Relaxed structures from a DFT study of these cases:
- a single Ir adatom on bare AlN(10-10)
- a 2-atom Ir cluster on bare AlN(10-10)
- a 3-atom Ir cluster on bare AlN(10-10)
- a 4-atom Ir cluster on bare AlN(10-10)
- a 5-atom Ir cluster on bare AlN(10-10)
- a 6-atom Ir cluster on bare AlN(10-10)

They can include metastable forms and reference structures, such as a clean host or a free molecule. Learned potentials proposed many of the starting structures, and made any amorphous part.

A slab (Al48Ir4N48, net moment 4 μB), relaxed in r2SCAN+rVV10 with the first 48 atoms held:
100
Lattice="10.556 0 0 -4.6852 8.7729 0 0 0 27.4" pbc="T T F"
N 8.3 0.931 2
N 0.482 2.393 2
N 3.22 3.856 2
N 5.958 5.318 2
N -1.861 6.78 2
N 0.877 8.242 2
Al 1.306 0.851 2.201
Al 4.044 2.313 2.201
Al 6.782 3.775 2.201
Al -1.037 5.237 2.201
Al 1.701 6.699 2.201
Al 4.439 8.161 2.201
Al 6.656 0.716 2.763
N 3.024 0.928 2.84
Al -1.162 2.178 2.763
N 5.762 2.39 2.84
Al 1.576 3.64 2.763
N -2.057 3.853 2.84
Al 4.313 5.102 2.763
N 0.681 5.315 2.84
Al -3.505 6.564 2.763
N 3.419 6.777 2.84
Al -0.767 8.026 2.763
N -4.399 8.239 2.84
N 6.92 0.221 4.64
N -0.898 1.683 4.64
N 1.84 3.146 4.64
N 4.577 4.608 4.64
N -3.241 6.07 4.64
N -0.503 7.532 4.64
Al -0.01 0.019 4.68
Al 2.728 1.482 4.68
Al 5.466 2.944 4.68
Al -2.352 4.406 4.68
Al 0.386 5.868 4.68
Al 3.124 7.33 4.68
Al 5.277 0.003 5.512
N 1.644 0.218 5.535
Al 8.015 1.465 5.512
N 4.381 1.681 5.535
Al 0.197 2.927 5.512
N 7.119 3.143 5.535
Al 2.935 4.389 5.512
N -0.699 4.605 5.535
Al 5.672 5.852 5.512
N 2.039 6.067 5.535
Al -2.146 7.314 5.512
N 4.776 7.529 5.535
Al 1.365 0.738 7.344
N 8.266 0.938 7.332
Al 4.118 2.205 7.35
N 0.47 2.417 7.328
Al 6.84 3.664 7.345
N 3.234 3.888 7.332
Al -0.983 5.13 7.334
N 5.948 5.336 7.311
Al 1.762 6.591 7.338
N -1.87 6.799 7.291
Al 4.488 8.039 7.35
N 0.864 8.259 7.314
Al 6.611 0.726 8.222
N 3.006 0.98 8.201
Al 9.374 2.182 8.172
Al 1.587 3.657 8.171
N -2.059 3.855 8.23
Al 4.334 5.137 8.229
N 0.682 5.32 8.216
Al -3.526 6.622 8.167
Al -0.809 8.083 8.172
N 6.125 8.279 8.203
N 5.766 2.423 8.26
N 3.391 6.783 8.258
N -3.226 6.077 9.9
N -0.538 7.536 9.917
N 9.66 1.639 10.02
N 1.887 3.119 10.021
Al 8.186 4.428 10.026
Al 0.359 5.906 9.983
N 6.914 0.172 10.053
Al 2.794 1.393 10.096
Al 5.441 2.87 10.121
N 4.616 4.596 10.071
Al 3.197 7.317 10.101
Al 5.9 8.702 10.093
Al 7.975 1.49 10.7
Al 0.199 2.937 10.661
Al 2.932 4.437 10.717
N -0.641 4.537 10.825
N 1.647 0.216 10.85
N 4.418 1.605 10.899
Al 5.761 5.917 10.945
Al -2.208 7.364 10.862
N 4.807 7.475 10.9
Al 0.515 8.732 10.933
N 7.158 3.089 10.963
N 2.027 6.021 10.958
Ir -1.13 5.709 12.445
Ir 7.082 4.432 12.517
Ir 1.028 6.772 12.513
Ir -3.177 6.665 13.279

A slab (Al48Ir4N48, net moment 2 μB), relaxed in r2SCAN+rVV10 with the first 48 atoms held:
100
Lattice="10.556 0 0 -4.6852 8.7729 0 0 0 27.4" pbc="T T F"
N 8.3 0.931 2
N 0.482 2.393 2
N 3.22 3.856 2
N 5.958 5.318 2
N -1.861 6.78 2
N 0.877 8.242 2
Al 1.306 0.851 2.201
Al 4.044 2.313 2.201
Al 6.782 3.775 2.201
Al -1.037 5.237 2.201
Al 1.701 6.699 2.201
Al 4.439 8.161 2.201
Al 6.656 0.716 2.763
N 3.024 0.928 2.84
Al -1.162 2.178 2.763
N 5.762 2.39 2.84
Al 1.576 3.64 2.763
N -2.057 3.853 2.84
Al 4.313 5.102 2.763
N 0.681 5.315 2.84
Al -3.505 6.564 2.763
N 3.419 6.777 2.84
Al -0.767 8.026 2.763
N -4.399 8.239 2.84
N 6.92 0.221 4.64
N -0.898 1.683 4.64
N 1.84 3.146 4.64
N 4.577 4.608 4.64
N -3.241 6.07 4.64
N -0.503 7.532 4.64
Al -0.01 0.019 4.68
Al 2.728 1.482 4.68
Al 5.466 2.944 4.68
Al -2.352 4.406 4.68
Al 0.386 5.868 4.68
Al 3.124 7.33 4.68
Al 5.277 0.003 5.512
N 1.644 0.218 5.535
Al 8.015 1.465 5.512
N 4.381 1.681 5.535
Al 0.197 2.927 5.512
N 7.119 3.143 5.535
Al 2.935 4.389 5.512
N -0.699 4.605 5.535
Al 5.672 5.852 5.512
N 2.039 6.067 5.535
Al -2.146 7.314 5.512
N 4.776 7.529 5.535
N 8.289 0.95 7.298
Al 4.103 2.196 7.348
N 0.472 2.409 7.313
Al 6.845 3.666 7.342
N 3.209 3.874 7.329
N 5.954 5.341 7.326
Al 1.763 6.588 7.345
N -1.861 6.804 7.336
Al 4.492 8.046 7.346
N 0.86 8.254 7.295
Al 1.37 0.727 7.35
Al -0.976 5.124 7.356
Al 6.613 0.763 8.142
N 3.009 0.955 8.221
Al 9.367 2.213 8.161
N 5.746 2.444 8.218
Al 1.558 3.658 8.182
N 8.472 3.882 8.248
Al 4.309 5.12 8.18
N 0.68 5.335 8.234
Al -3.507 6.588 8.188
N 3.417 6.778 8.245
Al -0.76 8.075 8.218
N 6.137 8.241 8.236
N 6.899 0.204 9.856
N -0.86 1.667 9.94
N 1.851 3.105 10.023
N 4.608 4.596 10.045
N -0.474 7.527 10.033
Al 0.042 0.023 10.075
Al 2.782 1.423 10.108
Al 5.494 2.862 10.1
Al 8.222 4.352 10.138
Al 0.357 5.839 10.078
N 7.319 6.044 10.056
Al 3.089 7.347 10.063
Al 8.023 1.405 10.702
Al 0.127 3.019 10.671
Al 2.902 4.427 10.683
Al 5.613 5.978 10.695
Al -2.175 7.432 10.681
N 1.658 0.193 10.871
N 4.405 1.651 10.871
N -0.683 4.576 10.879
N 2.047 5.993 10.909
Al 5.336 0.082 10.964
N 7.138 3.085 10.961
N 4.772 7.553 10.957
Ir 1.717 7.26 12.555
Ir 3.763 8.569 12.578
Ir 7.184 1.959 12.808
Ir 6.621 0.165 14.277

A slab (Al48Ir4N48, net moment 2 μB), relaxed in PBEsol with the first 48 atoms held:
100
Lattice="10.556 0 0 -4.6852 8.7729 0 0 0 27.4" pbc="T T F"
N 8.3 0.931 2
N 0.482 2.393 2
N 3.22 3.856 2
N 5.958 5.318 2
N -1.861 6.78 2
N 0.877 8.242 2
Al 1.306 0.851 2.201
Al 4.044 2.313 2.201
Al 6.782 3.775 2.201
Al -1.037 5.237 2.201
Al 1.701 6.699 2.201
Al 4.439 8.161 2.201
Al 6.656 0.716 2.763
N 3.024 0.928 2.84
Al -1.162 2.178 2.763
N 5.762 2.39 2.84
Al 1.576 3.64 2.763
N -2.057 3.853 2.84
Al 4.313 5.102 2.763
N 0.681 5.315 2.84
Al -3.505 6.564 2.763
N 3.419 6.777 2.84
Al -0.767 8.026 2.763
N -4.399 8.239 2.84
N 6.92 0.221 4.64
N -0.898 1.683 4.64
N 1.84 3.146 4.64
N 4.577 4.608 4.64
N -3.241 6.07 4.64
N -0.503 7.532 4.64
Al -0.01 0.019 4.68
Al 2.728 1.482 4.68
Al 5.466 2.944 4.68
Al -2.352 4.406 4.68
Al 0.386 5.868 4.68
Al 3.124 7.33 4.68
Al 5.277 0.003 5.512
N 1.644 0.218 5.535
Al 8.015 1.465 5.512
N 4.381 1.681 5.535
Al 0.197 2.927 5.512
N 7.119 3.143 5.535
Al 2.935 4.389 5.512
N -0.699 4.605 5.535
Al 5.672 5.852 5.512
N 2.039 6.067 5.535
Al -2.146 7.314 5.512
N 4.776 7.529 5.535
Al 1.365 0.739 7.348
N 8.265 0.94 7.338
N 0.469 2.418 7.331
N 3.233 3.89 7.337
Al -0.983 5.127 7.345
N 5.951 5.336 7.314
Al 1.762 6.587 7.347
N -1.869 6.8 7.294
N 0.863 8.258 7.317
Al 4.119 2.206 7.354
Al 6.845 3.662 7.355
Al 4.488 8.039 7.353
Al 6.61 0.723 8.233
N 3.003 0.982 8.212
Al 9.376 2.182 8.186
Al 1.587 3.654 8.185
Al 4.337 5.135 8.239
N 0.679 5.319 8.238
Al -3.525 6.622 8.172
Al -0.81 8.082 8.179
N 6.123 8.282 8.214
N 5.764 2.422 8.271
N -2.056 3.857 8.256
N 3.394 6.784 8.267
N -3.222 6.082 9.907
N -0.541 7.539 9.928
N 9.662 1.637 10.033
N 1.887 3.116 10.034
Al 0.357 5.905 10.014
N 6.91 0.163 10.066
Al 2.795 1.389 10.109
Al 5.44 2.863 10.135
Al 8.187 4.428 10.062
N 4.623 4.597 10.082
Al 3.204 7.312 10.113
Al 5.902 8.697 10.107
Al 7.976 1.48 10.716
Al 0.2 2.932 10.694
Al 2.938 4.432 10.734
N 1.641 0.226 10.885
N 4.414 1.604 10.933
N -0.642 4.539 10.893
Al -2.21 7.367 10.88
N 4.808 7.477 10.935
N 7.146 3.073 10.99
Al 5.773 5.913 10.966
N 2.04 6.025 10.981
Al 0.514 8.724 10.951
Ir 7.107 4.417 12.507
Ir -1.116 5.761 12.476
Ir 1.045 6.756 12.526
Ir -3.161 6.646 13.269

A slab (Al48Ir4N48, net moment 2 μB), relaxed in rev-vdW-DF2 with the first 48 atoms held:
100
Lattice="10.556 0 0 -4.6852 8.7729 0 0 0 27.4" pbc="T T F"
N 8.3 0.931 2
N 0.482 2.393 2
N 3.22 3.856 2
N 5.958 5.318 2
N -1.861 6.78 2
N 0.877 8.242 2
Al 1.306 0.851 2.201
Al 4.044 2.313 2.201
Al 6.782 3.775 2.201
Al -1.037 5.237 2.201
Al 1.701 6.699 2.201
Al 4.439 8.161 2.201
Al 6.656 0.716 2.763
N 3.024 0.928 2.84
Al -1.162 2.178 2.763
N 5.762 2.39 2.84
Al 1.576 3.64 2.763
N -2.057 3.853 2.84
Al 4.313 5.102 2.763
N 0.681 5.315 2.84
Al -3.505 6.564 2.763
N 3.419 6.777 2.84
Al -0.767 8.026 2.763
N -4.399 8.239 2.84
N 6.92 0.221 4.64
N -0.898 1.683 4.64
N 1.84 3.146 4.64
N 4.577 4.608 4.64
N -3.241 6.07 4.64
N -0.503 7.532 4.64
Al -0.01 0.019 4.68
Al 2.728 1.482 4.68
Al 5.466 2.944 4.68
Al -2.352 4.406 4.68
Al 0.386 5.868 4.68
Al 3.124 7.33 4.68
Al 5.277 0.003 5.512
N 1.644 0.218 5.535
Al 8.015 1.465 5.512
N 4.381 1.681 5.535
Al 0.197 2.927 5.512
N 7.119 3.143 5.535
Al 2.935 4.389 5.512
N -0.699 4.605 5.535
Al 5.672 5.852 5.512
N 2.039 6.067 5.535
Al -2.146 7.314 5.512
N 4.776 7.529 5.535
N 8.267 0.941 7.343
N 0.469 2.418 7.337
N 3.23 3.889 7.342
Al -0.983 5.129 7.348
N 5.95 5.337 7.321
N -1.87 6.802 7.302
N 0.863 8.26 7.324
Al 1.366 0.737 7.355
Al 4.117 2.204 7.36
Al 6.844 3.663 7.36
Al 1.762 6.587 7.352
Al 4.49 8.04 7.36
Al 6.613 0.725 8.243
N 3.004 0.981 8.228
Al 9.376 2.183 8.198
Al 1.585 3.654 8.198
Al 4.334 5.134 8.248
N 0.678 5.32 8.246
Al -3.524 6.619 8.192
Al -0.808 8.08 8.197
N 6.125 8.28 8.229
N 5.763 2.423 8.28
N -2.057 3.86 8.264
N 3.394 6.786 8.277
N -3.223 6.078 9.935
Al 0.358 5.901 10.026
N -0.537 7.535 9.954
N 6.914 0.168 10.08
Al 2.793 1.392 10.13
N 9.663 1.641 10.052
Al 5.44 2.865 10.149
N 1.882 3.119 10.054
Al 8.189 4.426 10.073
N 4.618 4.595 10.096
Al 3.202 7.314 10.127
Al 5.901 8.702 10.126
Al 0.2 2.933 10.732
Al 7.98 1.479 10.753
Al 2.938 4.427 10.771
N 1.645 0.22 10.905
N -0.647 4.546 10.912
Al -2.206 7.361 10.913
N 4.415 1.606 10.951
N 7.15 3.08 11.001
Al 5.765 5.909 10.993
N 2.036 6.026 10.993
N 4.807 7.477 10.951
Al 0.52 8.726 10.981
Ir -1.116 5.755 12.531
Ir 7.07 4.409 12.565
Ir 1.065 6.769 12.576
Ir -3.17 6.649 13.334

A slab (Al48Ir4N48, net moment 2 μB), relaxed in PBEsol with the first 48 atoms held:
100
Lattice="10.556 0 0 -4.6852 8.7729 0 0 0 27.4" pbc="T T F"
N 8.3 0.931 2
N 0.482 2.393 2
N 3.22 3.856 2
N 5.958 5.318 2
N -1.861 6.78 2
N 0.877 8.242 2
Al 1.306 0.851 2.201
Al 4.044 2.313 2.201
Al 6.782 3.775 2.201
Al -1.037 5.237 2.201
Al 1.701 6.699 2.201
Al 4.439 8.161 2.201
Al 6.656 0.716 2.763
N 3.024 0.928 2.84
Al -1.162 2.178 2.763
N 5.762 2.39 2.84
Al 1.576 3.64 2.763
N -2.057 3.853 2.84
Al 4.313 5.102 2.763
N 0.681 5.315 2.84
Al -3.505 6.564 2.763
N 3.419 6.777 2.84
Al -0.767 8.026 2.763
N -4.399 8.239 2.84
N 6.92 0.221 4.64
N -0.898 1.683 4.64
N 1.84 3.146 4.64
N 4.577 4.608 4.64
N -3.241 6.07 4.64
N -0.503 7.532 4.64
Al -0.01 0.019 4.68
Al 2.728 1.482 4.68
Al 5.466 2.944 4.68
Al -2.352 4.406 4.68
Al 0.386 5.868 4.68
Al 3.124 7.33 4.68
Al 5.277 0.003 5.512
N 1.644 0.218 5.535
Al 8.015 1.465 5.512
N 4.381 1.681 5.535
Al 0.197 2.927 5.512
N 7.119 3.143 5.535
Al 2.935 4.389 5.512
N -0.699 4.605 5.535
Al 5.672 5.852 5.512
N 2.039 6.067 5.535
Al -2.146 7.314 5.512
N 4.776 7.529 5.535
N 8.289 0.951 7.301
N 0.472 2.409 7.316
Al 6.845 3.668 7.346
N 3.208 3.876 7.333
N 5.955 5.344 7.33
N -1.859 6.808 7.344
N 0.859 8.252 7.295
Al 1.37 0.724 7.358
Al 4.101 2.196 7.353
Al -0.975 5.125 7.365
Al 1.766 6.588 7.353
Al 4.491 8.043 7.356
Al 6.611 0.762 8.143
N 3.01 0.954 8.234
Al 9.368 2.213 8.169
N 5.744 2.446 8.225
Al 1.557 3.658 8.193
Al 4.31 5.12 8.192
Al -3.504 6.586 8.204
Al -0.753 8.074 8.237
N 8.47 3.883 8.266
N 0.68 5.338 8.251
N 3.416 6.779 8.265
N 6.134 8.24 8.254
N 6.891 0.203 9.857
N -0.856 1.666 9.953
N 1.847 3.093 10.027
Al 0.047 0.02 10.096
Al 2.779 1.414 10.118
Al 5.498 2.861 10.106
N 4.619 4.595 10.052
Al 0.358 5.842 10.097
N 7.321 6.043 10.075
Al 3.08 7.347 10.097
N -0.458 7.543 10.061
Al 8.218 4.346 10.162
Al 8.028 1.397 10.708
Al 0.125 3.025 10.685
Al 2.92 4.392 10.705
Al 5.613 5.981 10.717
Al -2.166 7.432 10.702
N 1.658 0.194 10.908
N 4.391 1.679 10.909
N -0.688 4.585 10.915
N 2.054 5.963 10.949
Al 5.362 0.114 11.027
N 7.129 3.083 11.004
N 4.771 7.56 11.012
Ir 1.694 7.205 12.555
Ir 3.715 8.533 12.57
Ir 7.06 1.875 12.773
Ir 6.57 0.099 14.276

A slab (Al48Ir4N48, net moment 2 μB), relaxed in rev-vdW-DF2 with the first 48 atoms held:
100
Lattice="10.556 0 0 -4.6852 8.7729 0 0 0 27.4" pbc="T T F"
N 8.3 0.931 2
N 0.482 2.393 2
N 3.22 3.856 2
N 5.958 5.318 2
N -1.861 6.78 2
N 0.877 8.242 2
Al 1.306 0.851 2.201
Al 4.044 2.313 2.201
Al 6.782 3.775 2.201
Al -1.037 5.237 2.201
Al 1.701 6.699 2.201
Al 4.439 8.161 2.201
Al 6.656 0.716 2.763
N 3.024 0.928 2.84
Al -1.162 2.178 2.763
N 5.762 2.39 2.84
Al 1.576 3.64 2.763
N -2.057 3.853 2.84
Al 4.313 5.102 2.763
N 0.681 5.315 2.84
Al -3.505 6.564 2.763
N 3.419 6.777 2.84
Al -0.767 8.026 2.763
N -4.399 8.239 2.84
N 6.92 0.221 4.64
N -0.898 1.683 4.64
N 1.84 3.146 4.64
N 4.577 4.608 4.64
N -3.241 6.07 4.64
N -0.503 7.532 4.64
Al -0.01 0.019 4.68
Al 2.728 1.482 4.68
Al 5.466 2.944 4.68
Al -2.352 4.406 4.68
Al 0.386 5.868 4.68
Al 3.124 7.33 4.68
Al 5.277 0.003 5.512
N 1.644 0.218 5.535
Al 8.015 1.465 5.512
N 4.381 1.681 5.535
Al 0.197 2.927 5.512
N 7.119 3.143 5.535
Al 2.935 4.389 5.512
N -0.699 4.605 5.535
Al 5.672 5.852 5.512
N 2.039 6.067 5.535
Al -2.146 7.314 5.512
N 4.776 7.529 5.535
N 8.288 0.952 7.309
N 0.472 2.411 7.323
N 3.208 3.875 7.339
N 5.953 5.343 7.336
N -1.861 6.806 7.347
N 0.859 8.255 7.305
Al 1.37 0.726 7.363
Al 4.103 2.195 7.361
Al 6.846 3.666 7.354
Al -0.975 5.123 7.369
Al 1.764 6.587 7.357
Al 4.493 8.045 7.359
Al 6.613 0.761 8.165
N 3.008 0.956 8.247
Al 9.368 2.212 8.184
N 5.745 2.446 8.243
Al 1.558 3.657 8.208
Al 4.31 5.118 8.205
Al -3.506 6.587 8.214
Al -0.759 8.072 8.244
N 8.471 3.884 8.276
N 0.68 5.337 8.261
N 3.417 6.779 8.27
N 6.135 8.242 8.262
N 6.896 0.202 9.887
N -0.861 1.666 9.97
Al 0.043 0.02 10.109
Al 2.782 1.42 10.142
Al 5.497 2.859 10.134
N 1.85 3.102 10.055
N 4.611 4.595 10.077
Al 0.36 5.838 10.113
N 7.32 6.044 10.089
Al 3.089 7.343 10.097
N -0.468 7.531 10.068
Al 8.223 4.35 10.175
Al 0.128 3.012 10.729
Al 2.909 4.413 10.744
Al -2.169 7.428 10.736
Al 8.024 1.399 10.75
Al 5.618 5.971 10.755
N 1.656 0.195 10.923
N 4.401 1.657 10.925
N -0.683 4.581 10.931
Al 5.342 0.082 11.023
N 7.136 3.089 11.019
N 2.05 5.99 10.966
N 4.769 7.555 11.012
Ir 1.715 7.247 12.616
Ir 3.768 8.559 12.634
Ir 7.169 1.948 12.861
Ir 6.617 0.159 14.356

A slab (Al48Ir5N48, net moment 5 μB), relaxed in r2SCAN+rVV10 with the first 48 atoms held:
101
Lattice="10.556 0 0 -4.6852 8.7729 0 0 0 27.4" pbc="T T F"
N 8.3 0.931 2
N 0.482 2.393 2
N 3.22 3.856 2
N 5.958 5.318 2
N -1.861 6.78 2
N 0.877 8.242 2
Al 1.306 0.851 2.201
Al 4.044 2.313 2.201
Al 6.782 3.775 2.201
Al -1.037 5.237 2.201
Al 1.701 6.699 2.201
Al 4.439 8.161 2.201
Al 6.656 0.716 2.763
N 3.024 0.928 2.84
Al -1.162 2.178 2.763
N 5.762 2.39 2.84
Al 1.576 3.64 2.763
N -2.057 3.853 2.84
Al 4.313 5.102 2.763
N 0.681 5.315 2.84
Al -3.505 6.564 2.763
N 3.419 6.777 2.84
Al -0.767 8.026 2.763
N -4.399 8.239 2.84
N 6.92 0.221 4.64
N -0.898 1.683 4.64
N 1.84 3.146 4.64
N 4.577 4.608 4.64
N -3.241 6.07 4.64
N -0.503 7.532 4.64
Al -0.01 0.019 4.68
Al 2.728 1.482 4.68
Al 5.466 2.944 4.68
Al -2.352 4.406 4.68
Al 0.386 5.868 4.68
Al 3.124 7.33 4.68
Al 5.277 0.003 5.512
N 1.644 0.218 5.535
Al 8.015 1.465 5.512
N 4.381 1.681 5.535
Al 0.197 2.927 5.512
N 7.119 3.143 5.535
Al 2.935 4.389 5.512
N -0.699 4.605 5.535
Al 5.672 5.852 5.512
N 2.039 6.067 5.535
Al -2.146 7.314 5.512
N 4.776 7.529 5.535
N 8.275 0.939 7.312
N 0.454 2.405 7.333
Al 6.842 3.668 7.335
N 3.228 3.889 7.341
Al -0.984 5.126 7.326
N 5.956 5.344 7.312
Al 1.771 6.597 7.335
N -1.869 6.802 7.305
Al 4.486 8.046 7.349
N 0.869 8.263 7.301
Al 1.357 0.732 7.351
Al 4.114 2.205 7.355
Al 6.622 0.752 8.196
N 3.002 0.968 8.202
Al 9.357 2.158 8.214
N 5.765 2.443 8.246
Al 1.571 3.645 8.167
N 8.497 3.85 8.221
Al 4.342 5.136 8.227
N 0.68 5.319 8.191
Al -3.525 6.624 8.18
Al -0.789 8.085 8.179
N 6.111 8.272 8.242
N 3.41 6.786 8.268
N 6.899 0.216 9.949
Al 0.374 5.904 9.949
N -3.23 6.078 9.924
N -0.479 7.561 9.942
N 1.856 3.075 10.012
Al 8.181 4.406 9.995
Al 2.776 1.365 10.096
N 9.635 1.614 10.062
Al 5.489 2.881 10.112
N 4.648 4.602 10.075
Al 3.136 7.334 10.088
Al -4.635 8.719 10.129
Al 0.171 2.923 10.668
Al 2.954 4.361 10.682
N -0.652 4.552 10.776
N 2.039 5.931 10.846
N 1.681 0.14 10.881
Al 5.264 0.063 10.922
N 4.391 1.673 10.875
Al -2.126 7.323 10.859
Al 7.973 1.359 10.995
N 7.196 3.12 11.015
Al 5.799 5.835 10.993
N 4.801 7.449 11.034
Ir -1.071 5.617 12.419
Ir 7.296 4.456 12.54
Ir 1.17 6.683 12.499
Ir 3.629 8.247 12.547
Ir 6.179 0.14 13.37

A slab (Al48Ir5N48, net moment 5 μB), relaxed in r2SCAN+rVV10 with the first 48 atoms held:
101
Lattice="10.556 0 0 -4.6852 8.7729 0 0 0 27.4" pbc="T T F"
N 8.3 0.931 2
N 0.482 2.393 2
N 3.22 3.856 2
N 5.958 5.318 2
N -1.861 6.78 2
N 0.877 8.242 2
Al 1.306 0.851 2.201
Al 4.044 2.313 2.201
Al 6.782 3.775 2.201
Al -1.037 5.237 2.201
Al 1.701 6.699 2.201
Al 4.439 8.161 2.201
Al 6.656 0.716 2.763
N 3.024 0.928 2.84
Al -1.162 2.178 2.763
N 5.762 2.39 2.84
Al 1.576 3.64 2.763
N -2.057 3.853 2.84
Al 4.313 5.102 2.763
N 0.681 5.315 2.84
Al -3.505 6.564 2.763
N 3.419 6.777 2.84
Al -0.767 8.026 2.763
N -4.399 8.239 2.84
N 6.92 0.221 4.64
N -0.898 1.683 4.64
N 1.84 3.146 4.64
N 4.577 4.608 4.64
N -3.241 6.07 4.64
N -0.503 7.532 4.64
Al -0.01 0.019 4.68
Al 2.728 1.482 4.68
Al 5.466 2.944 4.68
Al -2.352 4.406 4.68
Al 0.386 5.868 4.68
Al 3.124 7.33 4.68
Al 5.277 0.003 5.512
N 1.644 0.218 5.535
Al 8.015 1.465 5.512
N 4.381 1.681 5.535
Al 0.197 2.927 5.512
N 7.119 3.143 5.535
Al 2.935 4.389 5.512
N -0.699 4.605 5.535
Al 5.672 5.852 5.512
N 2.039 6.067 5.535
Al -2.146 7.314 5.512
N 4.776 7.529 5.535
Al 1.361 0.741 7.342
N 8.287 0.946 7.301
N 0.478 2.412 7.3
Al 6.832 3.665 7.326
N 3.207 3.88 7.343
Al -0.972 5.137 7.322
N 5.944 5.338 7.319
Al 1.77 6.59 7.349
N -1.871 6.803 7.316
Al 4.499 8.054 7.344
N 0.864 8.266 7.337
Al 4.093 2.194 7.35
Al 6.662 0.749 8.207
Al -1.174 2.203 8.164
N 5.75 2.415 8.217
Al 1.544 3.649 8.212
N -2.063 3.876 8.171
Al 4.311 5.14 8.214
N 0.666 5.333 8.218
Al -3.523 6.603 8.19
Al -0.801 8.055 8.209
N -4.41 8.259 8.233
N 2.988 0.95 8.253
N 3.421 6.81 8.252
N -0.877 1.655 9.897
Al -2.337 4.408 9.945
N 6.962 0.217 10.032
Al 5.419 2.891 10.039
N 1.812 3.112 10.04
Al 0.442 5.877 10.034
N -3.235 6.071 9.961
N -0.497 7.521 10.025
Al 2.745 1.45 10.114
N 4.587 4.59 10.055
Al 3.133 7.291 10.105
Al -4.67 8.761 10.055
Al 5.244 0.106 10.67
Al 2.857 4.474 10.684
N 7.127 3.101 10.763
N -0.676 4.585 10.822
Al 8.107 1.477 10.923
N 4.393 1.647 10.876
Al 5.759 5.775 10.936
N 2.048 6.042 10.879
N 1.676 0.133 11.003
Al 0.125 2.868 10.953
Al -2.118 7.221 10.987
N 4.839 7.424 10.982
Ir 7.281 3.988 12.512
Ir -1.34 5.406 12.509
Ir 4.451 8.67 12.542
Ir 0.784 1.156 12.56
Ir 9.177 2.285 13.165

A slab (Al48Ir5N48, net moment 3 μB), relaxed in r2SCAN+rVV10 with the first 48 atoms held:
101
Lattice="10.556 0 0 -4.6852 8.7729 0 0 0 27.4" pbc="T T F"
N 8.3 0.931 2
N 0.482 2.393 2
N 3.22 3.856 2
N 5.958 5.318 2
N -1.861 6.78 2
N 0.877 8.242 2
Al 1.306 0.851 2.201
Al 4.044 2.313 2.201
Al 6.782 3.775 2.201
Al -1.037 5.237 2.201
Al 1.701 6.699 2.201
Al 4.439 8.161 2.201
Al 6.656 0.716 2.763
N 3.024 0.928 2.84
Al -1.162 2.178 2.763
N 5.762 2.39 2.84
Al 1.576 3.64 2.763
N -2.057 3.853 2.84
Al 4.313 5.102 2.763
N 0.681 5.315 2.84
Al -3.505 6.564 2.763
N 3.419 6.777 2.84
Al -0.767 8.026 2.763
N -4.399 8.239 2.84
N 6.92 0.221 4.64
N -0.898 1.683 4.64
N 1.84 3.146 4.64
N 4.577 4.608 4.64
N -3.241 6.07 4.64
N -0.503 7.532 4.64
Al -0.01 0.019 4.68
Al 2.728 1.482 4.68
Al 5.466 2.944 4.68
Al -2.352 4.406 4.68
Al 0.386 5.868 4.68
Al 3.124 7.33 4.68
Al 5.277 0.003 5.512
N 1.644 0.218 5.535
Al 8.015 1.465 5.512
N 4.381 1.681 5.535
Al 0.197 2.927 5.512
N 7.119 3.143 5.535
Al 2.935 4.389 5.512
N -0.699 4.605 5.535
Al 5.672 5.852 5.512
N 2.039 6.067 5.535
Al -2.146 7.314 5.512
N 4.776 7.529 5.535
N 8.295 0.951 7.301
Al 4.092 2.192 7.33
N 0.458 2.406 7.337
Al 6.855 3.668 7.329
N 3.198 3.87 7.323
N 5.958 5.344 7.323
Al 1.755 6.591 7.339
N -1.858 6.808 7.337
Al 4.498 8.056 7.339
N 0.863 8.257 7.301
Al 1.371 0.734 7.36
Al -0.976 5.119 7.36
Al 4.297 5.132 8.15
Al 6.635 0.755 8.162
N 3.017 0.962 8.246
Al 9.347 2.196 8.221
N 5.743 2.426 8.152
Al 1.55 3.658 8.191
N 8.475 3.877 8.246
N 0.68 5.339 8.242
Al -3.505 6.596 8.191
N 3.415 6.785 8.214
Al -0.756 8.075 8.221
N 6.137 8.254 8.242
N 6.93 0.201 9.879
N 9.633 1.661 10.043
Al 5.487 2.905 9.953
N 1.845 3.106 10.043
N 4.585 4.594 9.982
N -3.211 6.043 10.043
Al 3.114 7.347 10.017
N -0.47 7.54 10.044
Al 0.027 0.03 10.088
Al 2.781 1.434 10.132
Al 8.214 4.335 10.132
Al 0.357 5.843 10.087
Al 0.116 3.016 10.695
Al 2.909 4.432 10.68
Al 5.651 5.897 10.68
Al -2.174 7.43 10.695
N 1.66 0.196 10.879
N 4.446 1.71 10.861
N 7.059 3.104 10.861
N -0.689 4.579 10.879
N 2.064 6.005 10.904
N 4.813 7.474 10.903
Al 5.363 0.043 10.953
Al 7.934 1.416 10.953
Ir 6.003 1.935 12.475
Ir 1.816 7.25 12.561
Ir 3.917 8.372 12.562
Ir 5.609 0.08 14.044
Ir 7.764 1.231 14.044
